Relaxed structures from a DFT study of these cases:
- a layer of atomic N on the Ru(0001) surface; 10.5 N atoms/nm²
- subsurface interstitial N under the Ru(0001) surface
- inward diffusion of N at the Ru(0001) surface
- outward diffusion of N at the Ru(0001) surface
- the transition state for diffusion of N into the Ru(0001) surface

They can include metastable forms, forms that only their symmetry keeps from distorting, and reference structures, such as a clean host or a free molecule. Many lattices were held, and may come from another functional. Learned potentials proposed many of the starting structures, and made any amorphous part.

A slab (6 N and 54 Ru atoms), relaxed in rev-vdW-DF2 with the first 18 atoms held:
60
Lattice="8.127 0 0 -4.0635 7.0382 0 0 0 24.2" pbc="T T F"
Ru 0 1.564 5.5
Ru 2.709 1.564 5.5
Ru 5.418 1.564 5.5
Ru -1.355 3.91 5.5
Ru 1.354 3.91 5.5
Ru 4.064 3.91 5.5
Ru -2.709 6.256 5.5
Ru 0 6.256 5.5
Ru 2.709 6.256 5.5
Ru 1.355 0.782 7.637
Ru 4.064 0.782 7.637
Ru 6.772 0.782 7.637
Ru 0 3.128 7.637
Ru 2.709 3.128 7.637
Ru 5.418 3.128 7.637
Ru -1.355 5.474 7.637
Ru 1.355 5.474 7.637
Ru 4.064 5.474 7.637
Ru 0 1.565 9.755
Ru 2.709 1.565 9.755
Ru 5.418 1.565 9.772
Ru -1.354 3.911 9.755
Ru 1.354 3.911 9.772
Ru 4.064 3.911 9.755
Ru -2.709 6.257 9.772
Ru 0 6.257 9.755
Ru 2.709 6.257 9.755
Ru 1.355 0.78 11.903
Ru 4.067 0.785 11.903
Ru 6.769 0.785 11.903
Ru 0.003 3.131 11.903
Ru 2.706 3.131 11.903
Ru 5.418 3.126 11.903
Ru -1.358 5.477 11.903
Ru 1.354 5.472 11.903
Ru 4.067 5.477 11.903
Ru 0 1.565 14.038
Ru 2.709 1.565 14.038
Ru -1.354 3.911 14.038
Ru 4.064 3.911 14.038
Ru 0 6.258 14.038
Ru 2.709 6.258 14.038
Ru 5.418 1.566 14.095
Ru 1.355 3.912 14.095
Ru -2.709 6.258 14.095
Ru 1.355 0.774 16.232
Ru 4.071 0.788 16.232
Ru 6.764 0.788 16.232
Ru 0.008 3.134 16.232
Ru 2.701 3.134 16.232
Ru 5.418 3.12 16.232
Ru -1.362 5.48 16.232
Ru 1.355 5.466 16.232
Ru 4.071 5.48 16.232
N 0 1.565 17.355
N 2.709 1.565 17.355
N -1.354 3.911 17.355
N 4.064 3.911 17.355
N 0 6.257 17.355
N 2.709 6.257 17.355

A slab (6 N and 54 Ru atoms), relaxed in rev-vdW-DF2 with the first 18 atoms held:
60
Lattice="8.127 0 0 -4.0635 7.0382 0 0 0 24.2" pbc="T T F"
Ru 0 1.564 5.5
Ru 2.709 1.564 5.5
Ru 5.418 1.564 5.5
Ru -1.355 3.91 5.5
Ru 1.354 3.91 5.5
Ru 4.064 3.91 5.5
Ru -2.709 6.256 5.5
Ru 0 6.256 5.5
Ru 2.709 6.256 5.5
Ru 1.355 0.782 7.637
Ru 4.064 0.782 7.637
Ru 6.772 0.782 7.637
Ru 0 3.128 7.637
Ru 2.709 3.128 7.637
Ru 5.418 3.128 7.637
Ru -1.355 5.474 7.637
Ru 1.355 5.474 7.637
Ru 4.064 5.474 7.637
Ru 0 1.566 9.753
Ru 2.712 1.562 9.771
Ru 5.415 1.562 9.771
Ru -1.352 3.91 9.763
Ru 1.352 3.91 9.763
Ru 4.063 3.907 9.768
Ru -2.704 6.258 9.766
Ru 0 6.26 9.767
Ru 2.704 6.258 9.766
Ru 1.356 0.77 11.913
Ru 4.063 0.779 11.939
Ru 6.771 0.77 11.913
Ru 0 3.136 11.912
Ru 2.714 3.137 11.911
Ru 5.412 3.137 11.911
Ru -1.358 5.479 11.915
Ru 1.357 5.48 11.915
Ru 4.063 5.48 11.877
Ru 0 1.569 13.974
Ru 2.696 1.569 14.045
Ru 5.43 1.569 14.045
Ru -1.344 3.903 14.025
Ru 1.343 3.903 14.025
Ru 4.063 3.914 14.047
Ru -2.685 6.268 14.08
Ru 0 6.26 14.091
Ru 2.685 6.268 14.08
Ru 0 3.132 16.225
Ru 2.723 3.146 16.197
Ru 5.403 3.146 16.197
Ru 4.063 5.505 16.159
Ru 1.409 0.75 16.26
Ru 6.718 0.75 16.26
Ru 4.063 0.823 16.313
Ru -1.356 5.533 16.334
Ru 1.355 5.532 16.333
N 0 1.45 17.304
N 4.063 4.025 17.303
N -1.406 3.944 17.351
N 1.405 3.945 17.351
N 2.705 0.024 17.488
N 5.42 0.024 17.486

A slab (6 N and 54 Ru atoms), relaxed in rev-vdW-DF2 with the first 18 atoms held:
60
Lattice="8.127 0 0 -4.0635 7.0382 0 0 0 24.2" pbc="T T F"
Ru 0 1.564 5.5
Ru 2.709 1.564 5.5
Ru 5.418 1.564 5.5
Ru -1.355 3.91 5.5
Ru 1.354 3.91 5.5
Ru 4.064 3.91 5.5
Ru -2.709 6.256 5.5
Ru 0 6.256 5.5
Ru 2.709 6.256 5.5
Ru 1.355 0.782 7.637
Ru 4.064 0.782 7.637
Ru 6.772 0.782 7.637
Ru 0 3.128 7.637
Ru 2.709 3.128 7.637
Ru 5.418 3.128 7.637
Ru -1.355 5.474 7.637
Ru 1.355 5.474 7.637
Ru 4.064 5.474 7.637
Ru 0.003 1.564 9.762
Ru 2.705 1.562 9.771
Ru 5.418 1.562 9.758
Ru -1.352 3.911 9.762
Ru 1.352 3.911 9.768
Ru 4.062 3.911 9.758
Ru -2.707 6.258 9.762
Ru 0 6.254 9.768
Ru 2.71 6.256 9.766
Ru 1.36 0.785 11.926
Ru 4.065 0.783 11.9
Ru 6.766 0.791 11.907
Ru -0.008 3.14 11.918
Ru 2.711 3.129 11.9
Ru 5.42 3.129 11.88
Ru -1.348 5.461 11.919
Ru 1.353 5.473 11.909
Ru 4.069 5.463 11.907
Ru -0.004 1.567 14.026
Ru 5.418 1.561 14.048
Ru 4.061 3.91 14.049
Ru -2.708 6.25 14.026
Ru 2.73 6.268 14.006
Ru 2.703 1.56 14.06
Ru -1.358 3.908 14.123
Ru 1.349 3.91 14.072
Ru -0.003 6.251 14.072
Ru 6.758 0.749 16.195
Ru 1.345 0.776 16.215
Ru 4.054 0.766 16.223
Ru 2.691 3.127 16.223
Ru 1.392 5.495 16.18
Ru 4.027 5.477 16.195
Ru 5.405 3.12 16.27
Ru -0.004 3.171 16.338
Ru -1.319 5.448 16.338
N 5.425 1.516 17.351
N -0.055 1.605 17.353
N 2.719 1.569 17.37
N 4.025 3.939 17.351
N 0.154 4.78 17.419
N -2.701 6.186 17.353

A slab (6 N and 54 Ru atoms), relaxed in rev-vdW-DF2 with the first 18 atoms held:
60
Lattice="8.127 0 0 -4.0635 7.0382 0 0 0 24.2" pbc="T T F"
Ru 0 1.564 5.5
Ru 2.709 1.564 5.5
Ru 5.418 1.564 5.5
Ru -1.355 3.91 5.5
Ru 1.354 3.91 5.5
Ru 4.064 3.91 5.5
Ru -2.709 6.256 5.5
Ru 0 6.256 5.5
Ru 2.709 6.256 5.5
Ru 1.355 0.782 7.637
Ru 4.064 0.782 7.637
Ru 6.772 0.782 7.637
Ru 0 3.128 7.637
Ru 2.709 3.128 7.637
Ru 5.418 3.128 7.637
Ru -1.355 5.474 7.637
Ru 1.355 5.474 7.637
Ru 4.064 5.474 7.637
Ru 2.711 1.565 9.747
Ru -1.356 3.912 9.747
Ru 2.708 6.254 9.747
Ru 0 1.564 9.757
Ru 5.415 1.564 9.767
Ru 1.356 3.913 9.768
Ru 4.063 3.91 9.77
Ru -2.708 6.254 9.768
Ru 0 6.256 9.756
Ru 1.353 0.781 11.893
Ru 4.061 0.781 11.916
Ru 6.772 0.784 11.893
Ru 0.001 3.128 11.893
Ru 2.701 3.129 11.908
Ru 5.421 3.12 11.908
Ru -1.352 5.473 11.916
Ru 1.354 5.478 11.916
Ru 4.068 5.482 11.908
Ru 2.703 1.574 14.043
Ru -1.36 3.901 14.042
Ru 2.72 6.257 14.043
Ru 0 1.564 14.05
Ru 5.404 1.557 14.087
Ru 1.355 3.926 14.086
Ru 4.063 3.911 14.051
Ru -2.696 6.248 14.087
Ru -0.001 6.258 14.067
Ru 1.317 0.793 16.162
Ru 4.049 0.812 16.232
Ru 6.799 0.81 16.162
Ru 0.009 3.092 16.158
Ru 5.385 3.098 16.159
Ru 2.697 3.173 16.157
Ru -1.372 5.448 16.232
Ru 1.387 5.474 16.23
Ru 4.106 5.463 16.16
N 2.605 1.653 17.285
N -1.38 3.778 17.284
N 0.001 6.257 17.327
N 2.835 6.303 17.285
N 0.661 3.118 19.854
N 1.375 3.954 20.021

A slab (6 N and 54 Ru atoms), relaxed in rev-vdW-DF2 with the first 18 atoms held:
60
Lattice="8.127 0 0 -4.0635 7.0382 0 0 0 24.2" pbc="T T F"
Ru 0 1.564 5.5
Ru 2.709 1.564 5.5
Ru 5.418 1.564 5.5
Ru -1.355 3.91 5.5
Ru 1.354 3.91 5.5
Ru 4.064 3.91 5.5
Ru -2.709 6.256 5.5
Ru 0 6.256 5.5
Ru 2.709 6.256 5.5
Ru 1.355 0.782 7.637
Ru 4.064 0.782 7.637
Ru 6.772 0.782 7.637
Ru 0 3.128 7.637
Ru 2.709 3.128 7.637
Ru 5.418 3.128 7.637
Ru -1.355 5.474 7.637
Ru 1.355 5.474 7.637
Ru 4.064 5.474 7.637
Ru 2.708 6.253 9.742
Ru -0.005 1.566 9.754
Ru 2.714 1.565 9.756
Ru 5.415 1.561 9.769
Ru -1.356 3.911 9.753
Ru 1.354 3.91 9.759
Ru 4.062 3.907 9.767
Ru -2.706 6.251 9.769
Ru 0 6.255 9.751
Ru 1.353 0.787 11.88
Ru 4.075 0.779 11.918
Ru 6.775 0.775 11.898
Ru 0 3.127 11.919
Ru 2.702 3.135 11.918
Ru 5.421 3.123 11.895
Ru -1.343 5.468 11.928
Ru 1.357 5.466 11.912
Ru 4.059 5.476 11.91
Ru -0.089 1.606 14.036
Ru 2.801 1.615 14.016
Ru -2.701 6.172 14.024
Ru 2.692 6.24 14.049
Ru 5.424 1.532 14.126
Ru -1.346 3.921 14.075
Ru 1.333 3.931 14.107
Ru 4.038 3.931 14.061
Ru 0.024 6.252 14.052
N 1.365 0.786 14.994
Ru 5.358 3.147 16.169
Ru 2.755 3.206 16.223
Ru 4.099 5.456 16.2
Ru 4.119 0.844 16.309
Ru 6.781 0.797 16.326
Ru -0.058 3.15 16.336
Ru -1.385 5.517 16.285
Ru 1.357 5.46 16.259
Ru 1.391 0.913 16.874
N 2.795 6.15 17.345
N -1.553 3.936 17.361
N 0.005 6.27 17.375
N 2.97 1.845 17.534
N -0.187 1.663 17.616

A slab (6 N and 54 Ru atoms), relaxed in rev-vdW-DF2 with the first 18 atoms held:
60
Lattice="8.127 0 0 -4.0635 7.0382 0 0 0 24.2" pbc="T T F"
Ru 0 1.564 5.5
Ru 2.709 1.564 5.5
Ru 5.418 1.564 5.5
Ru -1.355 3.91 5.5
Ru 1.354 3.91 5.5
Ru 4.064 3.91 5.5
Ru -2.709 6.256 5.5
Ru 0 6.256 5.5
Ru 2.709 6.256 5.5
Ru 1.355 0.782 7.637
Ru 4.064 0.782 7.637
Ru 6.772 0.782 7.637
Ru 0 3.128 7.637
Ru 2.709 3.128 7.637
Ru 5.418 3.128 7.637
Ru -1.355 5.474 7.637
Ru 1.355 5.474 7.637
Ru 4.064 5.474 7.637
Ru -0.007 1.564 9.755
Ru 2.71 1.564 9.761
Ru 5.418 1.561 9.773
Ru -1.359 3.905 9.755
Ru 1.347 3.909 9.761
Ru 4.071 3.91 9.759
Ru -2.705 6.256 9.77
Ru 0.001 6.255 9.767
Ru 2.712 6.264 9.752
Ru 1.338 0.792 11.898
Ru 4.056 0.78 11.92
Ru 6.769 0.786 11.92
Ru -0.006 3.119 11.905
Ru 2.709 3.15 11.862
Ru 5.416 3.113 11.912
Ru -1.358 5.454 11.912
Ru 1.38 5.465 11.881
Ru 4.073 5.482 11.905
Ru 2.669 1.717 13.996
Ru 0.087 6.139 13.997
Ru 5.402 1.544 14.126
Ru -0.043 1.576 14.081
Ru -1.382 3.869 14.061
Ru 1.317 3.904 14.136
Ru 4.063 3.915 14.06
Ru -2.766 6.231 14.068
Ru 2.715 6.24 14.06
N 2.883 0.108 15.061
Ru 5.332 3.109 16.216
Ru 2.728 3.212 16.242
Ru 4.081 5.442 16.207
Ru 6.756 0.749 16.284
Ru -0.069 3.131 16.297
Ru -1.381 5.419 16.315
Ru 1.359 5.435 16.309
Ru 1.343 0.889 16.366
Ru 4.054 0.834 16.482
N -0.057 1.58 17.444
N -1.548 3.863 17.408
N 2.812 6.16 17.383
N 2.726 1.839 17.506
N 0.041 6.176 17.47

A slab (6 N and 54 Ru atoms), relaxed in rev-vdW-DF2 with the first 18 atoms held:
60
Lattice="8.127 0 0 -4.0635 7.0382 0 0 0 24.2" pbc="T T F"
Ru 0 1.564 5.5
Ru 2.709 1.564 5.5
Ru 5.418 1.564 5.5
Ru -1.355 3.91 5.5
Ru 1.354 3.91 5.5
Ru 4.064 3.91 5.5
Ru -2.709 6.256 5.5
Ru 0 6.256 5.5
Ru 2.709 6.256 5.5
Ru 1.355 0.782 7.637
Ru 4.064 0.782 7.637
Ru 6.772 0.782 7.637
Ru 0 3.128 7.637
Ru 2.709 3.128 7.637
Ru 5.418 3.128 7.637
Ru -1.355 5.474 7.637
Ru 1.355 5.474 7.637
Ru 4.064 5.474 7.637
Ru 0 1.556 9.74
Ru -1.363 3.907 9.748
Ru 2.712 6.257 9.747
Ru 2.708 1.564 9.753
Ru 5.415 1.561 9.769
Ru 1.362 3.909 9.76
Ru 4.063 3.908 9.763
Ru -2.712 6.261 9.753
Ru 0.001 6.264 9.756
Ru 1.347 0.782 11.919
Ru 4.06 0.817 11.917
Ru 6.78 0.78 11.925
Ru -0.006 3.053 11.889
Ru 2.727 3.113 11.901
Ru 5.391 3.107 11.895
Ru -1.429 5.509 11.901
Ru 1.43 5.514 11.91
Ru 4.07 5.482 11.92
N -0.006 4.7 13.11
Ru 0.008 1.531 14.104
Ru 5.419 1.545 14.132
Ru 2.721 1.573 14.065
Ru -1.477 3.846 14.114
Ru 4.059 3.911 14.078
Ru 2.747 6.254 14.096
Ru -0.007 6.398 14.139
Ru 1.455 3.832 14.161
Ru -2.73 6.292 14.152
Ru 5.358 3.125 16.238
Ru 4.089 5.441 16.225
Ru 1.372 0.806 16.296
Ru 4.101 0.823 16.322
Ru 6.783 0.759 16.293
Ru -0.026 3.138 16.301
Ru 2.732 3.192 16.268
Ru 1.362 5.445 16.295
Ru -1.384 5.494 16.304
N -0.006 1.568 17.41
N 2.743 1.688 17.391
N -1.486 3.892 17.384
N 2.801 6.159 17.389
N 0.008 6.26 17.406

A slab (6 N and 54 Ru atoms), relaxed in rev-vdW-DF2 with the first 18 atoms held:
60
Lattice="8.127 0 0 -4.0635 7.0382 0 0 0 24.2" pbc="T T F"
Ru 0 1.564 5.5
Ru 2.709 1.564 5.5
Ru 5.418 1.564 5.5
Ru -1.355 3.91 5.5
Ru 1.354 3.91 5.5
Ru 4.064 3.91 5.5
Ru -2.709 6.256 5.5
Ru 0 6.256 5.5
Ru 2.709 6.256 5.5
Ru 1.355 0.782 7.637
Ru 4.064 0.782 7.637
Ru 6.772 0.782 7.637
Ru 0 3.128 7.637
Ru 2.709 3.128 7.637
Ru 5.418 3.128 7.637
Ru -1.355 5.474 7.637
Ru 1.355 5.474 7.637
Ru 4.064 5.474 7.637
Ru 0 1.564 9.727
Ru 2.73 1.572 9.755
Ru 5.397 1.573 9.765
Ru -1.373 3.924 9.755
Ru 1.372 3.923 9.765
Ru 4.063 3.91 9.765
Ru -2.707 6.233 9.765
Ru 2.705 6.233 9.755
Ru 0 6.256 9.767
Ru 1.478 0.719 11.827
Ru 6.656 0.705 11.827
Ru -0.009 3.266 11.827
Ru 2.718 3.132 11.949
Ru 5.408 3.134 11.949
Ru 4.062 5.462 11.949
Ru 4.071 0.81 11.983
Ru -1.384 5.466 11.983
Ru 1.375 5.452 11.983
N -0.001 1.563 12.643
Ru 2.727 1.572 14.141
Ru -1.372 3.921 14.141
Ru 4.062 3.909 14.11
Ru 2.707 6.235 14.141
Ru -0.001 6.255 14.096
Ru 5.428 1.539 14.186
Ru 1.327 3.912 14.186
Ru -2.694 6.277 14.186
Ru -0.001 1.563 14.493
Ru 4.093 0.804 16.315
Ru 5.357 3.118 16.25
Ru 2.731 3.184 16.251
Ru 1.359 5.436 16.315
Ru 4.101 5.425 16.251
Ru -1.39 5.487 16.315
Ru 6.757 0.738 16.451
Ru 1.399 0.79 16.451
Ru -0.03 3.162 16.451
N 2.806 1.731 17.446
N -1.55 3.909 17.445
N 2.805 6.087 17.446
N -0.001 6.255 17.42
N 0 1.563 17.541

A slab (6 N and 54 Ru atoms), relaxed in rev-vdW-DF2 with the first 18 atoms held:
60
Lattice="8.127 0 0 -4.0635 7.0382 0 0 0 24.2" pbc="T T F"
Ru 0 1.564 5.5
Ru 2.709 1.564 5.5
Ru 5.418 1.564 5.5
Ru -1.355 3.91 5.5
Ru 1.354 3.91 5.5
Ru 4.064 3.91 5.5
Ru -2.709 6.256 5.5
Ru 0 6.256 5.5
Ru 2.709 6.256 5.5
Ru 1.355 0.782 7.637
Ru 4.064 0.782 7.637
Ru 6.772 0.782 7.637
Ru 0 3.128 7.637
Ru 2.709 3.128 7.637
Ru 5.418 3.128 7.637
Ru -1.355 5.474 7.637
Ru 1.355 5.474 7.637
Ru 4.064 5.474 7.637
Ru -0.001 1.526 9.721
Ru -1.389 3.93 9.722
Ru 1.391 3.933 9.728
Ru 2.72 1.558 9.765
Ru 5.406 1.557 9.777
Ru 4.064 3.909 9.781
Ru -2.706 6.256 9.783
Ru 0 6.269 9.772
Ru 2.707 6.256 9.771
Ru -0.002 3.125 11.652
Ru 1.356 0.773 11.916
Ru 6.769 0.766 11.918
Ru 2.715 3.125 11.924
Ru 5.402 3.123 11.92
Ru -1.365 5.483 11.929
Ru 1.363 5.482 11.933
Ru 4.066 5.476 11.946
Ru 4.069 0.785 11.953
N -0.003 3.096 13.504
Ru 2.735 1.555 14.104
Ru 4.053 3.863 14.104
Ru -2.654 6.288 14.145
Ru -0.004 6.27 14.098
Ru 2.678 6.255 14.096
Ru -0.007 1.372 14.248
Ru 5.412 1.531 14.155
Ru -1.509 3.987 14.212
Ru 1.482 3.988 14.247
Ru 4.107 5.43 16.229
Ru 4.097 0.795 16.334
Ru 5.352 3.098 16.27
Ru 2.748 3.162 16.287
Ru 6.772 0.738 16.361
Ru 1.397 0.798 16.363
Ru -0.028 3.131 16.363
Ru -1.381 5.491 16.352
Ru 1.367 5.452 16.361
N 2.779 1.681 17.449
N -1.51 3.877 17.425
N 2.841 6.102 17.427
N -0.002 1.553 17.463
N -0.004 6.26 17.461

A slab (6 N and 54 Ru atoms), relaxed in rev-vdW-DF2 with the first 18 atoms held:
60
Lattice="8.127 0 0 -4.0635 7.0382 0 0 0 24.2" pbc="T T F"
Ru 0 1.564 5.5
Ru 2.709 1.564 5.5
Ru 5.418 1.564 5.5
Ru -1.355 3.91 5.5
Ru 1.354 3.91 5.5
Ru 4.064 3.91 5.5
Ru -2.709 6.256 5.5
Ru 0 6.256 5.5
Ru 2.709 6.256 5.5
Ru 1.355 0.782 7.637
Ru 4.064 0.782 7.637
Ru 6.772 0.782 7.637
Ru 0 3.128 7.637
Ru 2.709 3.128 7.637
Ru 5.418 3.128 7.637
Ru -1.355 5.474 7.637
Ru 1.355 5.474 7.637
Ru 4.064 5.474 7.637
Ru 0.008 1.559 9.743
Ru -1.354 3.922 9.748
Ru 1.359 3.918 9.748
Ru 2.706 6.247 9.739
Ru 2.711 1.563 9.754
Ru 5.409 1.555 9.758
Ru 4.057 3.913 9.751
Ru -2.704 6.258 9.769
Ru 0.001 6.257 9.761
Ru 6.779 0.701 11.883
Ru 1.38 0.773 11.904
Ru 4.043 0.774 11.928
Ru 2.703 3.136 11.921
Ru 0.06 3.163 11.892
Ru 5.354 3.164 11.887
Ru -1.356 5.507 11.919
Ru 1.361 5.468 11.941
Ru 4.063 5.474 11.927
N -1.345 2.336 13.082
Ru 2.724 1.575 14.075
Ru 1.369 3.928 14.145
Ru 4.035 3.915 14.098
Ru -1.367 4.033 14.134
Ru 2.71 6.21 14.096
Ru -2.695 6.273 14.12
Ru 0.004 6.258 14.076
Ru 0.116 1.505 14.153
Ru 5.326 1.484 14.187
Ru 5.36 3.114 16.238
Ru 2.722 3.193 16.222
Ru 4.107 5.437 16.213
Ru 1.397 0.791 16.324
Ru 6.782 0.752 16.315
Ru -0.024 3.14 16.313
Ru 1.374 5.436 16.295
Ru -1.389 5.5 16.313
Ru 4.095 0.797 16.352
N 0.004 1.562 17.413
N 2.761 1.73 17.395
N -1.497 3.884 17.382
N 2.816 6.134 17.384
N 0.024 6.234 17.419

A slab (6 N and 54 Ru atoms), relaxed in rev-vdW-DF2 with the first 18 atoms held:
60
Lattice="8.127 0 0 -4.0635 7.0382 0 0 0 24.2" pbc="T T F"
Ru 0 1.564 5.5
Ru 2.709 1.564 5.5
Ru 5.418 1.564 5.5
Ru -1.355 3.91 5.5
Ru 1.354 3.91 5.5
Ru 4.064 3.91 5.5
Ru -2.709 6.256 5.5
Ru 0 6.256 5.5
Ru 2.709 6.256 5.5
Ru 1.355 0.782 7.637
Ru 4.064 0.782 7.637
Ru 6.772 0.782 7.637
Ru 0 3.128 7.637
Ru 2.709 3.128 7.637
Ru 5.418 3.128 7.637
Ru -1.355 5.474 7.637
Ru 1.355 5.474 7.637
Ru 4.064 5.474 7.637
Ru 0.003 1.562 9.754
Ru 2.708 1.562 9.754
Ru 5.417 1.561 9.762
Ru -1.355 3.912 9.759
Ru 1.353 3.912 9.773
Ru 4.063 3.911 9.765
Ru -2.706 6.256 9.765
Ru -0.001 6.254 9.765
Ru 2.708 6.254 9.757
Ru 1.353 0.784 11.906
Ru 4.069 0.79 11.904
Ru 6.773 0.786 11.885
Ru -0.004 3.119 11.903
Ru 2.711 3.127 11.898
Ru 5.417 3.118 11.882
Ru -1.357 5.472 11.927
Ru 1.356 5.474 11.919
Ru 4.067 5.478 11.901
Ru 2.717 1.57 14.049
Ru 4.065 3.921 14.047
Ru 2.715 6.247 14.046
Ru 0.004 6.262 14.049
Ru 5.422 1.541 14.099
Ru 0.007 1.558 14.068
Ru -1.365 3.902 14.05
Ru 1.344 3.909 14.06
Ru -2.707 6.265 14.072
Ru 2.722 3.194 16.149
Ru -0.017 3.136 16.212
Ru 5.383 3.118 16.167
Ru 1.35 5.445 16.208
Ru -1.36 5.469 16.236
Ru 4.065 5.453 16.232
Ru 1.369 0.81 16.288
Ru 4.083 0.81 16.264
Ru 6.761 0.772 16.272
N 2.795 1.765 17.348
N -1.469 3.824 17.338
N -0.047 1.618 17.391
N -2.746 6.226 17.411
N 2.687 6.203 17.362
N 0.05 6.281 17.367

A slab (6 N and 54 Ru atoms), relaxed in rev-vdW-DF2 with the first 18 atoms held:
60
Lattice="8.127 0 0 -4.0635 7.0382 0 0 0 24.2" pbc="T T F"
Ru 0 1.564 5.5
Ru 2.709 1.564 5.5
Ru 5.418 1.564 5.5
Ru -1.355 3.91 5.5
Ru 1.354 3.91 5.5
Ru 4.064 3.91 5.5
Ru -2.709 6.256 5.5
Ru 0 6.256 5.5
Ru 2.709 6.256 5.5
Ru 1.355 0.782 7.637
Ru 4.064 0.782 7.637
Ru 6.772 0.782 7.637
Ru 0 3.128 7.637
Ru 2.709 3.128 7.637
Ru 5.418 3.128 7.637
Ru -1.355 5.474 7.637
Ru 1.355 5.474 7.637
Ru 4.064 5.474 7.637
Ru -0.007 1.567 9.757
Ru 2.717 1.566 9.757
Ru 5.418 1.561 9.766
Ru -1.358 3.904 9.761
Ru 1.352 3.913 9.783
Ru 4.064 3.901 9.768
Ru -2.705 6.257 9.76
Ru 0.004 6.262 9.764
Ru 2.703 6.261 9.756
Ru 1.353 0.832 11.874
Ru 4.076 0.79 11.941
Ru 6.77 0.785 11.927
Ru -0.011 3.123 11.92
Ru 2.705 3.129 11.922
Ru 5.42 3.108 11.921
Ru -1.319 5.45 11.881
Ru 1.353 5.479 11.936
Ru 4.026 5.457 11.866
Ru -2.707 6.269 13.79
Ru 2.704 1.582 14.044
Ru 4.056 3.927 14.04
Ru 5.427 1.538 14.146
Ru 0.011 1.58 14.092
Ru -1.367 3.921 14.074
Ru 1.328 3.922 14.095
Ru -0.012 6.245 14.066
Ru 2.716 6.239 14.064
N -2.69 6.308 15.664
Ru 5.357 3.105 16.214
Ru 2.744 3.2 16.171
Ru 4.081 0.832 16.301
Ru 6.794 0.763 16.325
Ru -0.062 3.142 16.296
Ru 1.348 5.487 16.288
Ru 3.958 5.397 16.419
Ru 1.378 0.969 16.503
Ru -1.277 5.442 16.547
N -0.077 1.648 17.527
N 2.867 1.849 17.46
N -1.532 3.786 17.461
N 2.685 6.208 17.51
N 0.089 6.344 17.512

A slab (6 N and 54 Ru atoms), relaxed in rev-vdW-DF2 with the first 18 atoms held:
60
Lattice="8.127 0 0 -4.0635 7.0382 0 0 0 24.2" pbc="T T F"
Ru 0 1.564 5.5
Ru 2.709 1.564 5.5
Ru 5.418 1.564 5.5
Ru -1.355 3.91 5.5
Ru 1.354 3.91 5.5
Ru 4.064 3.91 5.5
Ru -2.709 6.256 5.5
Ru 0 6.256 5.5
Ru 2.709 6.256 5.5
Ru 1.355 0.782 7.637
Ru 4.064 0.782 7.637
Ru 6.772 0.782 7.637
Ru 0 3.128 7.637
Ru 2.709 3.128 7.637
Ru 5.418 3.128 7.637
Ru -1.355 5.474 7.637
Ru 1.355 5.474 7.637
Ru 4.064 5.474 7.637
Ru 2.707 6.256 9.729
Ru 0.02 1.576 9.753
Ru 2.711 1.562 9.754
Ru 5.396 1.575 9.767
Ru -1.354 3.911 9.761
Ru 1.353 3.889 9.764
Ru 4.066 3.888 9.763
Ru -2.688 6.268 9.767
Ru -0.019 6.265 9.758
Ru 6.781 0.921 11.827
Ru 1.228 5.402 11.83
Ru 4.184 5.404 11.828
Ru 2.708 3.116 11.949
Ru 1.367 0.794 11.951
Ru 4.052 0.788 11.97
Ru 0.024 3.114 11.964
Ru 5.399 3.107 11.957
Ru -1.362 5.5 11.985
N 2.706 6.253 12.63
Ru 2.721 1.578 14.11
Ru -1.367 3.91 14.098
Ru 4.077 3.913 14.144
Ru 0.008 6.248 14.139
Ru 5.434 1.545 14.184
Ru 0.006 1.578 14.154
Ru 1.33 3.927 14.203
Ru -2.7 6.266 14.194
Ru 2.72 6.26 14.481
Ru 5.376 3.103 16.241
Ru 1.381 0.808 16.332
Ru 4.088 0.799 16.324
Ru -0.019 3.136 16.326
Ru 2.733 3.164 16.255
Ru -1.374 5.492 16.303
Ru 1.355 5.428 16.443
Ru 4.14 5.412 16.365
Ru 6.772 0.78 16.46
N 2.771 1.703 17.419
N -1.495 3.899 17.393
N 0.047 1.585 17.487
N 2.82 6.136 17.507
N -0.029 6.272 17.47

A slab (6 N and 54 Ru atoms), relaxed in rev-vdW-DF2 with the first 18 atoms held:
60
Lattice="8.127 0 0 -4.0635 7.0382 0 0 0 24.2" pbc="T T F"
Ru 0 1.564 5.5
Ru 2.709 1.564 5.5
Ru 5.418 1.564 5.5
Ru -1.355 3.91 5.5
Ru 1.354 3.91 5.5
Ru 4.064 3.91 5.5
Ru -2.709 6.256 5.5
Ru 0 6.256 5.5
Ru 2.709 6.256 5.5
Ru 1.355 0.782 7.637
Ru 4.064 0.782 7.637
Ru 6.772 0.782 7.637
Ru 0 3.128 7.637
Ru 2.709 3.128 7.637
Ru 5.418 3.128 7.637
Ru -1.355 5.474 7.637
Ru 1.355 5.474 7.637
Ru 4.064 5.474 7.637
Ru 4.063 3.866 9.724
Ru -2.674 6.279 9.729
Ru 2.674 6.278 9.721
Ru 0 1.576 9.766
Ru 2.71 1.563 9.768
Ru 5.416 1.562 9.782
Ru -1.346 3.907 9.768
Ru 1.339 3.905 9.779
Ru -0.001 6.258 9.774
Ru 4.063 5.474 11.646
Ru 1.358 0.797 11.93
Ru 6.771 0.795 11.923
Ru 0.001 3.13 11.936
Ru 2.696 3.121 11.911
Ru 5.427 3.115 11.916
Ru -1.349 5.476 11.937
Ru 1.343 5.474 11.93
Ru 4.065 0.788 11.966
N 4.113 5.514 13.493
Ru 0.003 1.593 14.127
Ru 2.683 1.601 14.093
Ru 5.464 1.578 14.144
Ru -1.348 3.908 14.114
Ru 0.006 6.216 14.091
Ru 4.067 3.765 14.205
Ru 1.333 3.921 14.164
Ru 2.581 6.331 14.23
Ru -2.533 6.375 14.283
Ru 4.098 0.809 16.302
Ru 5.398 3.116 16.285
Ru -0.011 3.152 16.349
Ru 2.726 3.185 16.28
Ru 4.118 5.435 16.302
Ru 1.377 5.452 16.349
Ru 1.391 0.838 16.375
Ru 6.791 0.775 16.373
Ru -1.345 5.483 16.37
N 2.803 1.699 17.431
N 2.825 6.151 17.448
N 0.009 1.593 17.48
N -1.474 3.883 17.456
N 0.019 6.295 17.452
